Relaxed structures: RaN2

Films of RaN2 with (010) faces were cut to different thicknesses. Each has the bulk's composition, and bare surfaces. The in-plane lattice was held at the bulk's, and all atoms relaxed.

The (010) surface of RaN2 (C2/c), 4.5 Å film, relaxed in r2SCAN (VASP):
12
Lattice="7.5382 -0.0115 0 -1.8899 7.1054 0 0 0 16.1491" pbc="T T F"
N 3.653 2.27 6.647
N 5.764 4.818 6.647
Ra 5.654 -0.009 6.868
Ra 0.94 3.55 7.104
N 3.147 1.575 7.524
N -1.268 5.525 7.524
N 6.916 1.569 8.625
N 2.501 5.519 8.625
Ra 4.709 3.544 9.045
Ra 1.885 -0.003 9.281
N -0.116 2.276 9.502
N 1.995 4.824 9.502

The (010) surface of RaN2 (C2/c), 4.5 Å film, relaxed in PBEsol (VASP):
12
Lattice="7.4552 -0.0001 0 -1.8586 6.9975 0 0 0 16.1491" pbc="T T F"
N 3.617 2.245 6.652
N 5.708 4.753 6.652
Ra 5.591 0 6.879
Ra 0.935 3.499 7.128
N 3.116 1.545 7.531
N -1.247 5.453 7.531
N 6.843 1.544 8.618
N 2.481 5.453 8.618
Ra 4.662 3.499 9.021
Ra 1.864 0 9.27
N -0.111 2.245 9.497
N 1.98 4.753 9.497

The (010) surface of RaN2 (C2/c), 6.7 Å film, relaxed in r2SCAN (VASP):
18
Lattice="7.5382 -0.0115 0 -1.8899 7.1054 0 0 0 18.3771" pbc="T T F"
N 3.612 2.205 6.544
N 5.806 4.883 6.544
Ra 5.654 -0.009 6.829
N 3.107 1.502 7.372
N -1.227 5.598 7.372
Ra 0.94 3.55 7.558
N 6.813 1.407 8.7
N 2.604 5.681 8.7
Ra 4.709 3.544 9.058
Ra 1.885 -0.003 9.319
N -0.22 2.134 9.677
N 2.099 4.965 9.677
Ra 5.654 -0.009 10.819
N 3.487 2.039 11.005
N 5.931 5.049 11.005
Ra 0.94 3.55 11.548
N 2.982 1.336 11.833
N -1.102 5.763 11.833

The (010) surface of RaN2 (C2/c), 6.7 Å film, relaxed in PBEsol (VASP):
18
Lattice="7.4552 -0.0001 0 -1.8586 6.9975 0 0 0 18.3771" pbc="T T F"
N 3.586 2.181 6.575
N 5.739 4.816 6.575
Ra 5.591 0 6.853
N 3.074 1.478 7.403
N -1.205 5.519 7.403
Ra 0.935 3.499 7.569
N 6.739 1.394 8.702
N 2.585 5.603 8.702
Ra 4.662 3.499 9.056
Ra 1.864 0 9.321
N -0.214 2.104 9.675
N 2.083 4.893 9.675
Ra 5.591 0 10.808
N 3.451 2.02 10.974
N 5.873 4.977 10.974
Ra 0.935 3.499 11.524
N 2.94 1.317 11.802
N -1.071 5.68 11.802

The (010) surface of RaN2 (C2/c), 8.9 Å film, relaxed in r2SCAN (VASP):
24
Lattice="7.5382 -0.0115 0 -1.8899 7.1054 0 0 0 20.6051" pbc="T T F"
N 3.511 2.106 6.532
N 5.906 4.983 6.532
Ra 5.654 -0.009 6.787
N 3.057 1.43 7.413
Ra 0.94 3.55 7.371
N -1.178 5.669 7.413
N 6.847 1.41 8.626
N 2.571 5.678 8.626
Ra 4.709 3.544 9.072
Ra 1.885 -0.003 9.498
N -0.203 2.114 9.567
N 2.083 4.986 9.567
N 3.566 2.108 11.039
N 5.852 4.98 11.039
Ra 5.654 -0.009 11.107
Ra 0.94 3.55 11.533
N 3.078 1.416 11.979
N -1.198 5.684 11.979
N 6.826 1.425 13.192
Ra 4.709 3.544 13.234
N 2.591 5.664 13.192
Ra 1.885 -0.003 13.818
N -0.258 2.111 14.073
N 2.137 4.988 14.073

The (010) surface of RaN2 (C2/c), 8.9 Å film, relaxed in PBEsol (VASP):
24
Lattice="7.4552 -0.0001 0 -1.8586 6.9975 0 0 0 20.6051" pbc="T T F"
N 3.479 2.082 6.574
N 5.846 4.915 6.574
Ra 5.591 0 6.823
Ra 0.935 3.499 7.397
N 3.028 1.406 7.46
N -1.159 5.591 7.46
N 6.778 1.396 8.635
N 2.547 5.601 8.635
Ra 4.662 3.499 9.081
Ra 1.864 0 9.502
N -0.193 2.087 9.574
N 2.062 4.911 9.574
N 3.535 2.087 11.031
N 5.789 4.91 11.031
Ra 5.591 0 11.103
Ra 0.935 3.499 11.525
N 3.05 1.396 11.97
N -1.181 5.601 11.97
N 6.756 1.406 13.145
N 2.568 5.591 13.145
Ra 4.662 3.499 13.208
Ra 1.864 0 13.783
N -0.249 2.082 14.031
N 2.118 4.915 14.031
